Relaxed structures: amorphous SiO2/HfO2 with an oxide layer of 75% Ti and 25% Po

Each slab has the added oxide between SiO2 below and HfO2 above. Learned potentials melted, quenched and relaxed it. DFT then relaxed only its middle, for up to 12 steps.

A slab (Hf24O112Po2Si24Ti6), relaxed in r2SCAN:
168
Lattice="10.5 0 0 0 10.5 0 0 0 29" pbc="T T F"
O 2.17 0.05 5.202
O 4.675 0.869 5.228
O 9.89 1.242 5.162
O 7.197 1.579 5.405
O 4.207 8.718 5.564
O 5.341 3.475 5.683
Si 3.661 10.243 5.832
Si 0.76 0.581 5.855
Si 5.706 1.906 5.947
O 4.379 6.017 5.941
O 2.787 3.875 6.044
Si 8.631 1.666 6.155
Si 4.265 4.461 6.396
Si 4.683 7.5 6.554
O 0.191 9.733 6.562
O 8.65 3.185 6.744
O 0.354 4.46 6.713
O 1.183 1.843 6.78
O 6.298 7.531 6.816
Si 1.56 3.396 6.992
O 8.454 5.859 7.119
Si 9.352 4.511 7.348
O 8.646 0.603 7.397
O 3.704 10.429 7.457
O 5.608 1.663 7.564
Si 7.62 7.162 7.703
O 8.622 8.437 7.7
Si 9.533 9.768 7.704
O 3.813 7.754 7.91
O 4.452 4.374 8.021
Si 4.726 0.668 8.488
O 2.054 3.38 8.537
O 9.582 4.357 8.944
O 2.436 5.852 8.89
Si 3.176 4.42 9.014
O 7.013 6.727 9.096
O 5.766 10.017 9.142
O 10.135 9.992 9.173
Si 3.136 7.255 9.293
O 0.02 6.693 9.704
O 4.171 1.495 9.795
O 2.033 8.274 9.924
Si 9.735 5.361 10.195
O 3.796 4.271 10.482
O 4.088 6.876 10.573
Si 6.405 9.739 10.646
Si 7.081 6.688 10.697
Si 9.591 10.084 10.697
O 7.971 10.264 10.726
Si 0.777 7.658 10.769
O 8.521 6.036 11.041
O 6.615 8.185 11.136
Si 4.757 1.556 11.348
O 0.111 4.519 11.27
Si 4.534 5.476 11.301
O 6.122 5.537 11.253
O 10.349 0.818 11.415
O 10.227 8.734 11.373
O 5.284 0.002 11.572
O 6.099 2.453 11.563
O 1.35 6.705 11.993
O 3.697 2.267 12.4
O 8.485 2.64 12.512
Si 0.831 5.259 12.543
O 4.186 5.062 12.815
Po 10.332 2.104 12.95
Si 6.942 2.344 12.972
O 1.883 4.107 12.975
Si 3.439 3.672 13.26
O 6.75 0.85 13.579
O 10.254 5.38 13.694
O 6.491 3.411 14.075
O 10.137 0.854 14.439
O 6.097 7.273 14.746
O 3.617 3.452 14.832
O 4.435 10.493 14.798
Si 9.767 5.581 15.248
Ti 6.332 0.419 15.32
O 8.874 6.931 15.264
Po 4.158 8.09 15.293
O 8.745 4.33 15.512
O 7.877 9.647 15.504
O 7.763 1.704 15.816
Ti 7.197 3.499 15.824
Ti 7.408 7.815 15.818
O 3.542 6.122 15.908
Ti 9.371 0.192 16.039
O 0.514 5.526 16.209
O 5.818 4.833 16.276
Ti 3.603 0.493 16.407
O 5.362 1.649 16.43
Ti 3.876 4.441 16.361
O 5.677 9.074 16.419
O 2.189 1.577 16.466
O 10.444 9.378 16.455
O 2.883 9.217 16.576
O 9.64 0.986 17.723
O 2.372 4.032 17.679
O 7.316 7.288 17.677
O 7.319 3.567 17.921
O 2.123 7.095 18.031
Hf 0.994 2.063 18.106
O 4.769 3.749 18.122
O 10.075 7.16 18.125
Hf 0.961 8.738 18.15
O 4.427 0.225 18.205
O 7.095 0.184 18.172
O 10.228 3.698 18.155
Hf 0.842 5.484 18.243
O 4.877 7.154 18.216
Hf 6.111 5.457 18.315
O 1.51 0.154 18.527
Hf 6.03 1.924 18.473
Hf 5.994 8.96 18.516
Hf 8.732 0.296 19.559
Hf 8.797 3.655 19.573
O 7.625 5.482 19.615
Hf 3.414 7.139 19.637
Hf 8.765 7.225 19.592
O 2.293 2.141 19.671
Hf 3.441 3.792 19.653
Hf 3.147 0.167 19.755
O 7.556 8.865 19.8
O 7.561 1.989 19.873
O 2.279 5.417 19.886
O 2.298 8.811 19.863
O 10.079 9.076 19.851
O 10.098 1.917 20.051
O 4.821 1.996 20.089
O 4.898 5.412 20.058
O 10.094 5.453 20.052
O 4.784 9.002 20.109
O 3.703 0.22 21.728
O 8.954 0.218 21.721
O 3.712 3.714 21.727
O 8.963 3.707 21.723
O 3.705 7.223 21.731
O 8.957 7.217 21.724
O 0.981 0.218 21.922
O 6.231 0.216 21.923
O 0.991 3.715 21.915
O 6.24 3.715 21.915
O 0.983 7.217 21.922
O 6.232 7.218 21.925
Hf 5.119 1.967 22.21
Hf 10.369 1.967 22.207
Hf 5.123 5.465 22.212
Hf 10.374 5.463 22.206
Hf 5.116 8.969 22.216
Hf 10.368 8.968 22.208
Hf 2.452 0.218 23.312
Hf 7.704 0.216 23.308
Hf 2.456 3.715 23.309
Hf 7.707 3.712 23.306
Hf 2.454 7.217 23.313
Hf 7.707 7.215 23.308
O 1.305 1.97 23.737
O 3.747 1.968 23.684
O 6.557 1.968 23.736
O 8.997 1.962 23.681
O 1.31 5.465 23.735
O 3.751 5.466 23.68
O 6.563 5.463 23.736
O 9.002 5.462 23.674
O 1.305 8.968 23.735
O 3.746 8.973 23.688
O 6.558 8.966 23.738
O 8.998 8.967 23.679

A slab (Hf24O112Po2Si24Ti6), relaxed in r2SCAN:
168
Lattice="10.5 0 0 0 10.5 0 0 0 29" pbc="T T F"
O 2.688 8.373 5.161
O 5.634 8.903 5.2
O 8.114 7.74 5.258
O 8.917 5.226 5.493
O 0.233 7.231 5.482
O 9.83 2.774 5.705
O 2.514 5.866 5.83
O 7.098 3.295 5.909
Si 9.237 6.753 5.921
Si 4.132 8.754 5.862
O 1.936 1.716 5.981
Si 1.753 7.309 6.008
Si 7.04 8.724 6.005
O 4.581 2.198 6.17
Si 8.638 3.799 6.206
O 4.945 4.82 6.151
O 7.721 10.191 6.224
Si 0.407 1.832 6.532
O 3.812 10.216 6.47
O 10.269 0.332 6.577
Si 5.612 3.394 6.574
Si 3.354 1.25 6.682
Si 3.883 5.871 6.726
O 4.424 7.41 6.75
Si 8.854 0.055 7.336
O 9.16 6.843 7.544
O 6.888 8.104 7.526
O 1.863 7.658 7.628
O 8.757 3.938 7.833
O 0.353 2.418 8.071
O 8.46 1.379 8.186
O 5.71 3.415 8.179
O 3.043 1.366 8.25
O 3.432 5.638 8.281
Si 8.254 7.881 8.398
O 9.001 9.326 8.381
Si 9.342 2.672 8.664
Si 2.546 6.866 8.906
O 3.614 7.865 9.623
Si 2.995 1.412 9.838
O 8.042 7.238 9.843
Si 5.595 3.192 9.851
O 1.421 6.599 10.036
O 4.332 2.207 10.232
O 9.723 2.996 10.176
O 6.977 2.388 10.353
O 2.88 10.392 10.392
O 1.586 1.885 10.55
O 1.72 4.278 10.814
O 5.444 4.462 10.839
Si 0.635 3.101 10.993
Si 3.757 7.844 11.219
O 8.83 5.14 11.319
Si 8.402 6.689 11.308
O 0.247 9.885 11.326
Si 1.854 5.768 11.376
O 3.46 6.223 11.611
O 5.17 8.461 11.638
Si 1.843 10.073 11.612
O 7.851 9.279 11.73
Si 7.521 1.934 11.823
O 8.861 1.015 11.915
O 9.626 7.488 12.022
O 2.497 8.573 11.998
Si 9.32 9.955 12.171
O 7.078 6.882 12.272
Si 6.608 8.449 12.414
O 6.299 1.133 12.541
O 10.491 3.343 12.472
Si 9.144 4.248 12.656
O 1.083 5.971 12.739
O 7.86 3.243 12.777
O 2.149 0.512 12.887
Po 4.989 4.822 13.046
O 3.649 3.351 13.279
Ti 10.322 7.006 13.656
O 9.749 9.477 13.684
O 9.259 5.333 13.879
O 6.347 9.027 13.884
O 4.228 6.449 14.124
Ti 6.161 0.404 14.175
Hf 2.834 1.815 14.347
O 4.368 0.295 14.516
Po 2.856 9.063 14.625
O 1.283 7.553 14.804
O 1.266 2.921 14.911
O 7.922 0.281 14.991
O 6.331 2.123 15.119
O 9.143 7.432 15.156
O 6.792 6.413 15.439
O 1.867 0.154 15.456
Ti 9.068 9.24 15.522
O 5.058 4.442 15.562
O 8.864 3.567 15.737
Ti 8.101 1.881 16.006
Hf 8.416 5.588 16.08
Hf 4.957 6.406 16.088
O 3.684 2.235 16.192
Ti 0.267 3.273 16.272
O 3.449 7.971 16.253
O 9.896 1.452 16.398
O 0.338 5.169 16.423
Ti 5.282 2.916 16.471
O 0.092 9.1 16.584
Hf 1.694 6.658 16.72
O 8.168 9.393 17.18
Hf 0.902 0.397 17.411
O 3.311 5.678 17.39
O 7.178 1.923 17.537
O 7.172 4.673 17.577
O 1.339 2.555 17.739
O 8.771 6.709 17.738
O 2.591 10.149 17.952
O 5.562 7.029 18.068
O 4.927 3.026 18.37
O 1.012 7.319 18.373
Hf 9.824 8.33 18.43
O 5.7 10.162 18.714
O 10.069 10.288 18.801
Hf 2.992 3.032 18.881
Hf 7.597 10.327 18.94
Hf 7.252 6.349 19.086
Hf 6.859 3.357 19.267
Hf 4.087 6.307 19.359
Hf 3.891 10.028 19.383
O 8.047 8.351 19.688
O 2.841 4.754 19.814
O 5.687 5.125 19.766
O 3.373 8.172 19.82
O 3.049 1.365 19.87
O 7.74 1.554 19.884
O 8.18 4.742 19.879
O 4.286 3.092 21.512
O 9.537 3.084 21.514
O 4.292 6.584 21.512
O 9.541 6.587 21.511
O 4.291 10.082 21.515
O 9.54 10.084 21.514
O 1.761 3.085 21.709
O 7.011 3.085 21.708
O 1.767 6.587 21.703
O 7.016 6.586 21.711
O 1.764 10.086 21.709
O 7.014 10.084 21.706
Hf 2.877 1.336 21.998
Hf 8.128 1.335 21.998
Hf 2.88 4.836 21.996
Hf 8.128 4.835 21.997
Hf 2.883 8.336 21.998
Hf 8.133 8.335 21.999
Hf 0.291 3.084 23.098
Hf 5.54 3.086 23.095
Hf 0.298 6.585 23.093
Hf 5.545 6.585 23.098
Hf 0.295 10.083 23.097
Hf 5.548 10.084 23.096
O 1.441 1.334 23.525
O 4.251 1.341 23.467
O 6.691 1.334 23.521
O 9.5 1.336 23.471
O 1.442 4.836 23.519
O 4.248 4.838 23.472
O 6.69 4.834 23.522
O 9.501 4.838 23.468
O 1.448 8.334 23.521
O 4.256 8.335 23.472
O 6.697 8.337 23.523
O 9.507 8.337 23.471

A slab (Hf24O112Po2Si24Ti6), relaxed in r2SCAN:
168
Lattice="10.5 0 0 0 10.5 0 0 0 29" pbc="T T F"
O 8.064 9.692 5.141
O 6.904 7.275 5.382
O 8.141 2.042 5.582
O 1.143 9.414 5.646
O 1.685 6.778 5.652
O 9.667 7.594 5.657
O 4.306 6.373 5.779
Si 8.178 8.204 5.846
O 1.596 1.596 5.96
O 2.412 4.269 6.02
Si 8.206 0.493 6.136
Si 0.683 7.931 6.18
O 10.346 3.455 6.335
Si 2.838 5.842 6.306
Si 5.647 7.048 6.434
Si 0.858 0.258 6.528
O 9.749 0.4 6.65
Si 1.409 3.101 6.593
Si 8.802 3.103 6.659
O 8.108 4.556 6.834
O 6.993 0.261 7.231
O 5.395 8.51 7.164
O 7.948 8.412 7.467
O 6.148 6.028 7.583
O 0.767 7.976 7.81
O 2.857 6.079 7.9
Si 6.639 9.309 7.899
O 8.52 2.298 8.055
O 1.36 10.481 8.051
O 1.627 2.932 8.18
Si 7.375 5.182 8.151
Po 5.332 2.774 8.55
Si 0.899 9.18 8.901
O 4.024 4.156 9.034
O 8.613 5.739 9.014
O 6.852 3.969 9.085
Si 3.375 5.604 9.445
O 9.866 9.409 9.352
O 6.305 9.597 9.411
Si 8.963 2.141 9.681
Si 1.139 3.056 9.692
O 0.048 1.889 9.831
O 0.381 4.508 9.815
O 4.51 6.674 9.79
O 4.174 0.548 10.098
O 1.797 9.041 10.228
O 8.374 0.787 10.33
Si 9.371 4.966 10.252
O 2.475 2.642 10.465
O 8.694 3.5 10.549
Si 9.242 9.949 10.736
Si 5.37 10.043 10.653
O 2.561 5.365 10.87
O 6.794 6.852 10.956
Si 3.349 1.522 11.183
Si 5.213 7.152 11.17
O 4.799 8.71 11.306
O 9.278 6.09 11.405
O 8.386 8.755 11.359
O 6.21 0.349 11.741
Si 1.509 9.72 11.715
Si 8.142 7.217 11.784
O 10.465 10.215 11.759
O 2.379 0.548 11.979
O 4.485 2.256 12.046
Si 2.103 4.982 12.493
O 4.77 6.404 12.478
O 1.13 3.655 12.563
O 1.952 8.685 12.807
Si 5.624 1.379 12.866
O 1.313 6.261 13.134
O 6.818 2.297 13.367
O 7.998 7.211 13.376
O 3.34 4.633 13.507
O 4.754 0.398 13.859
Si 1.68 7.616 13.992
Ti 0.744 2.667 14.168
Ti 4.768 5.734 14.189
O 0.391 0.821 14.578
O 6.48 5.001 14.569
O 9.553 3.177 14.67
O 2.57 2.132 14.776
O 3.03 7.367 14.83
O 5.575 7.307 14.942
O 0.508 8.281 14.93
Ti 7.387 6.722 14.998
Hf 6.846 2.948 15.259
O 4.866 2.968 15.257
O 1.266 4.158 15.324
Po 3.972 0.879 15.667
O 6.65 0.941 15.685
Ti 3.139 3.803 15.72
O 2.48 9.94 15.741
Ti 0.61 9.978 15.734
O 3.981 5.427 15.94
O 8.735 5.856 15.951
Hf 9.96 4.255 16.335
O 7.718 8.059 16.298
Hf 4.214 7.553 16.535
Ti 7.22 9.948 16.483
O 9.071 10.336 16.509
O 8.061 3.428 16.836
O 5.347 9.277 16.946
O 3.213 3.072 17.337
O 0.343 2.952 17.507
O 5.648 6.51 17.59
O 0.155 6.05 17.747
O 0.687 10.059 17.738
Hf 8.772 6.868 17.821
O 5.739 2.696 17.961
O 3.152 7.002 18.242
O 7.194 10.443 18.273
Hf 9.254 10.462 18.541
O 3.532 9.763 18.617
Hf 7.407 3.431 18.79
O 8.064 5.324 18.778
O 8.967 8.53 18.877
O 8.88 2.083 19.11
Hf 5.415 9.798 19.083
Hf 4.123 2.855 19.174
O 2.393 1.653 19.331
Hf 1.532 6.14 19.272
Hf 4.809 6.148 19.276
Hf 0.513 2.625 19.356
Hf 1.797 9.908 19.415
O 3.183 4.775 19.462
O 5.651 4.353 19.903
O 1.043 8.015 19.863
O 0.181 0.653 19.985
O 5.174 1.092 19.953
O 0.424 4.519 19.976
O 5.411 7.986 19.956
O 1.712 2.749 21.582
O 6.967 2.745 21.59
O 1.716 6.244 21.582
O 6.967 6.239 21.587
O 1.712 9.742 21.581
O 6.961 9.748 21.589
O 4.437 2.745 21.775
O 9.688 2.749 21.786
O 4.44 6.245 21.783
O 9.688 6.248 21.779
O 4.436 9.747 21.784
O 9.682 9.745 21.773
Hf 0.297 0.995 22.062
Hf 5.552 0.997 22.073
Hf 0.303 4.499 22.067
Hf 5.554 4.494 22.07
Hf 0.301 7.998 22.064
Hf 5.55 7.996 22.07
Hf 2.964 2.744 23.166
Hf 8.216 2.746 23.177
Hf 2.964 6.244 23.169
Hf 8.217 6.245 23.172
Hf 2.961 9.745 23.168
Hf 8.215 9.744 23.17
O 1.665 0.995 23.534
O 6.918 0.999 23.549
O 1.666 4.5 23.544
O 6.918 4.495 23.548
O 1.669 7.997 23.539
O 6.921 7.994 23.54
O 4.106 0.999 23.594
O 9.36 0.991 23.59
O 4.108 4.49 23.589
O 9.362 4.5 23.595
O 4.11 7.994 23.594
O 9.363 7.997 23.591

A slab (Hf24O112Po2Si24Ti6), relaxed in r2SCAN:
168
Lattice="10.5 0 0 0 10.5 0 0 0 29" pbc="T T F"
O 3.106 8.949 5.122
O 0.48 10.253 5.151
O 5.95 8.423 5.273
O 4.925 0.256 5.603
O 8.492 9.428 5.71
Si 4.584 9.181 5.8
Si 1.683 9.349 5.845
O 8.967 1.576 5.851
O 7.892 6.78 5.948
Si 9.61 0.079 6.029
Si 7.364 8.308 6.117
O 0.907 7.991 6.238
O 6.48 2.259 6.365
O 8.209 4.13 6.541
O 10.202 5.732 6.661
Si 5.309 1.259 6.806
Si 8.014 2.541 6.773
Si 8.597 5.654 6.892
O 3.987 2.076 7.175
O 2.145 10.183 7.157
Si 0.682 6.831 7.317
O 4.511 8.769 7.394
O 10.131 0.107 7.587
O 2.105 6.207 7.688
O 7.072 8.589 7.7
O 5.833 0.377 8.069
O 1.533 2.036 8.135
Si 1.116 0.447 8.15
O 8.243 2.182 8.345
Si 5.747 9.278 8.339
Si 3.064 2.583 8.373
O 3.358 4.165 8.441
O 8.265 6.064 8.442
O 0.012 7.313 8.721
O 9.919 4.228 9.027
Si 2.675 5.5 9.008
Si 8.693 3.267 9.506
Si 10.265 5.793 9.525
O 1.1 10.291 9.62
O 3.447 1.842 9.775
O 7.372 4.142 9.776
O 1.325 5.435 9.947
O 3.738 6.271 9.934
O 6.483 6.824 9.932
O 5.595 9.14 9.931
Si 7.64 5.714 10.174
O 9.205 6.208 10.681
Po 8.919 9.163 10.672
O 2.441 8.335 10.796
O 9.19 2.828 11.045
Si 6.043 7.962 10.976
Si 1.569 9.648 11.038
O 1.226 2.292 11.133
O 8.377 0.452 11.178
Si 2.749 1.76 11.234
Si 3.333 7.088 11.281
O 2.548 0.226 11.765
O 7.208 5.499 11.827
O 7.369 8.451 11.817
O 0.15 9.257 11.783
O 4.761 7.598 11.908
Si 0.026 2.882 12.014
O 3.598 2.7 12.203
O 6.102 1.938 12.278
O 2.502 6.228 12.335
O 0.5 4.326 12.517
Ti 7.852 1.556 12.674
Si 4.947 2.715 13.096
Si 7.06 4.788 13.208
O 10.024 1.914 13.261
O 5.458 4.286 13.345
Si 1.554 5.302 13.281
O 7.862 3.398 13.595
O 7.697 0.436 13.948
O 2.604 4.481 14.182
O 0.641 6.241 14.204
O 4.579 2.1 14.53
O 7.582 5.667 14.487
Si 10.433 1.794 14.935
O 1.526 1.888 14.945
Po 4.106 5.354 15.34
O 5.76 7.413 15.474
O 9.819 0.444 15.572
O 9.822 3.082 15.689
Hf 8.001 3.88 15.778
O 2.902 7.025 15.755
O 2.953 10.179 15.797
Ti 7.434 0.317 15.874
Hf 3.219 1.669 15.864
Ti 7.476 7.138 15.943
O 0.045 8.237 15.902
O 5.774 10.167 15.889
O 7.196 2.09 16.009
Ti 0.658 6.661 15.968
Hf 4.306 8.785 15.995
O 8.112 8.782 16.149
O 6.131 4.701 16.381
O 9.46 5.646 16.479
O 3.373 3.873 16.588
Hf 10.058 9.725 17.256
O 8.356 0.414 17.754
O 3.773 1.168 17.779
O 7.33 6.672 17.753
O 1.044 0.666 17.925
O 1.176 6.066 17.866
O 1.34 8.763 17.921
O 4.194 8.881 17.925
O 7.928 3.904 18.012
O 4.489 6.056 18.012
O 1.113 3.573 18.088
Ti 6.221 4.961 18.192
Hf 9.935 4.681 18.276
Ti 2.644 9.973 18.415
Hf 2.905 4.59 18.487
O 5.056 3.661 18.816
O 9.582 8.405 18.938
Hf 8.216 1.649 19.342
Hf 1.01 7.421 19.438
Hf 4.471 1.901 19.504
Hf 0.983 2.01 19.463
O 9.701 3.063 19.55
Hf 4.506 7.497 19.501
Hf 7.836 7.507 19.542
O 6.223 8.539 19.696
O 2.777 3.119 19.826
O 9.796 5.959 19.845
O 6.302 1.092 19.865
O 6.357 5.905 19.943
O 2.741 8.552 19.852
O 2.734 0.604 19.966
O 9.791 0.62 19.996
O 2.712 6.005 19.959
O 1.011 1.851 21.595
O 4.512 1.851 21.599
O 8.012 1.852 21.599
O 1.013 7.103 21.604
O 4.512 7.099 21.602
O 8.016 7.103 21.601
O 1.016 4.576 21.794
O 4.514 4.572 21.795
O 8.015 4.576 21.799
O 1.015 9.824 21.797
O 4.516 9.822 21.793
O 8.014 9.824 21.795
Hf 2.766 0.437 22.079
Hf 6.266 0.439 22.082
Hf 9.764 0.439 22.08
Hf 2.765 5.69 22.084
Hf 6.265 5.688 22.083
Hf 9.765 5.691 22.086
Hf 1.015 3.101 23.181
Hf 4.514 3.1 23.185
Hf 8.015 3.101 23.184
Hf 1.014 8.353 23.189
Hf 4.514 8.352 23.185
Hf 8.014 8.352 23.186
O 2.764 1.805 23.549
O 6.265 1.805 23.556
O 9.764 1.806 23.552
O 2.764 4.247 23.609
O 6.263 4.246 23.61
O 9.767 4.246 23.608
O 2.766 7.056 23.557
O 6.265 7.056 23.555
O 9.763 7.057 23.56
O 2.766 9.498 23.609
O 6.263 9.497 23.61
O 9.764 9.5 23.608

A slab (Hf24O112Po2Si24Ti6), relaxed in r2SCAN:
168
Lattice="10.5 0 0 0 10.5 0 0 0 29" pbc="T T F"
O 5.563 3.87 5.158
O 8.309 4.967 5.172
O 2.836 3.386 5.392
O 0.028 6.51 5.431
O 0.514 9.245 5.547
O 0.252 3.848 5.655
O 1.137 1.319 5.85
Si 7.028 4.199 5.86
Si 9.777 5.136 5.894
Si 4.324 3.213 6.034
O 6.629 0.207 6.052
O 9.182 0.542 6.071
O 7.637 2.713 6.068
Si 1.472 2.885 6.128
O 4.456 1.588 6.163
O 4.326 9.26 6.211
Si 0.607 7.782 6.262
Si 0.201 0.11 6.383
Si 5.103 0.162 6.604
Si 7.81 1.194 6.568
O 2.194 7.564 6.58
O 6.644 5.121 7.155
Si 3.623 8.075 7.151
O 4.559 6.758 7.364
O 4.365 4.037 7.457
O 9.522 5.233 7.481
O 10.154 7.907 7.585
O 1.792 2.909 7.72
Si 5.218 5.362 7.923
O 0.399 10.289 8.004
O 5.194 0.178 8.212
O 7.838 1.337 8.17
O 3.38 8.829 8.576
Si 10.381 8.952 8.817
Si 9.472 4.789 9.043
Si 1.675 3.289 9.293
O 8.18 3.82 9.263
Si 4.459 9.759 9.319
O 0.168 3.797 9.44
Si 8.011 2.219 9.495
O 5.334 5.307 9.507
O 0.767 8.055 9.826
O 9.238 9.581 9.799
O 5.601 8.806 9.912
O 2.535 4.48 9.989
O 9.566 6.05 10.075
O 9.288 1.642 10.326
O 2.062 2.072 10.267
O 3.624 0.041 10.446
O 6.675 1.998 10.367
Si 9.778 0.208 10.856
Si 0.097 7.035 10.908
O 0.881 10.468 10.918
Si 2.309 0.72 11.093
Si 5.401 5.404 11.117
Si 6.087 8.323 11.368
Si 2.433 5.075 11.509
O 1.396 6.305 11.519
O 6.21 6.728 11.451
O 7.563 8.854 11.635
Si 6.343 2.564 11.848
O 6.183 4.162 11.78
O 3.943 5.546 11.802
O 9.914 7.783 12.168
O 4.986 1.871 12.342
O 9.39 0.161 12.454
O 5.071 8.891 12.476
O 2.564 0.64 12.711
O 7.575 2.164 12.827
O 1.875 4.199 12.783
Ti 8.439 8.449 13.172
Po 4.699 0.164 13.505
Si 8.327 0.912 13.511
O 7.684 7.022 13.945
O 7.396 10.146 13.866
Po 1.27 9.543 14.085
O 3.241 9.012 14.318
Ti 1.455 4.875 14.47
O 9.277 1.582 14.666
O 9.675 8.819 14.707
O 0.005 5.958 14.833
O 2.749 5.914 14.956
O 5.574 1.079 15.3
O 1.301 0.576 15.411
Ti 7.105 6.263 15.553
O 5.328 6.541 15.621
Hf 3.631 7.578 15.734
Ti 0.161 1.937 15.77
O 1.146 3.527 15.76
Ti 10.115 7.419 15.817
O 1.373 8.245 15.755
O 7.772 4.668 16.071
O 4.996 9.184 16.309
Si 6.019 0.009 16.398
O 8.248 7.379 16.546
O 7.578 10.194 16.667
O 10.26 2.195 17.513
O 3.148 7.686 17.724
O 10.322 7.701 17.765
O 5.543 0.439 17.921
O 2.969 2.564 17.956
O 6.307 2.869 17.951
Hf 7.905 4.15 18.033
O 9.944 4.892 18.023
O 2.874 5.053 17.953
Hf 8.378 8.928 18
O 6.256 5.418 18.107
O 10.117 10.127 18.068
O 2.701 10.175 18.129
Hf 1.226 3.767 18.185
Hf 4.581 3.827 18.406
O 6.443 8.366 18.408
Hf 4.561 9.096 18.443
Ti 1.179 9.11 18.487
O 8.291 2.452 19.342
Hf 9.873 1.171 19.425
Hf 2.896 1.217 19.502
Hf 6.451 1.393 19.471
Hf 2.942 6.42 19.482
Hf 9.999 6.359 19.464
Hf 6.497 6.719 19.6
O 8.419 7.625 19.627
O 1.086 2.371 19.667
O 1.272 7.684 19.704
O 4.649 2.398 19.84
O 8.07 10.426 19.764
O 1.198 5.087 19.916
O 8.135 5.168 19.899
O 4.581 7.592 19.851
O 4.534 5.057 19.998
O 1.114 10.326 19.992
O 4.554 10.361 20.038
O 2.877 1.006 21.611
O 6.382 1.004 21.61
O 9.88 1.007 21.611
O 2.886 6.256 21.624
O 6.385 6.255 21.624
O 9.887 6.261 21.63
O 2.881 3.729 21.815
O 6.384 3.728 21.813
O 9.883 3.733 21.819
O 2.885 8.976 21.808
O 6.383 8.974 21.808
O 9.884 8.979 21.816
Hf 1.134 4.847 22.112
Hf 4.633 4.844 22.104
Hf 8.133 4.847 22.109
Hf 1.135 10.095 22.092
Hf 4.634 10.093 22.09
Hf 8.133 10.092 22.094
Hf 2.88 2.254 23.199
Hf 6.381 2.254 23.197
Hf 9.88 2.254 23.2
Hf 2.887 7.51 23.206
Hf 6.384 7.508 23.207
Hf 9.886 7.511 23.212
O 1.129 0.96 23.567
O 4.632 0.961 23.562
O 8.13 0.96 23.567
O 1.131 3.401 23.633
O 4.631 3.402 23.628
O 8.13 3.402 23.632
O 1.141 6.214 23.587
O 4.637 6.213 23.579
O 8.134 6.213 23.584
O 1.138 8.657 23.626
O 4.635 8.658 23.627
O 8.132 8.656 23.628
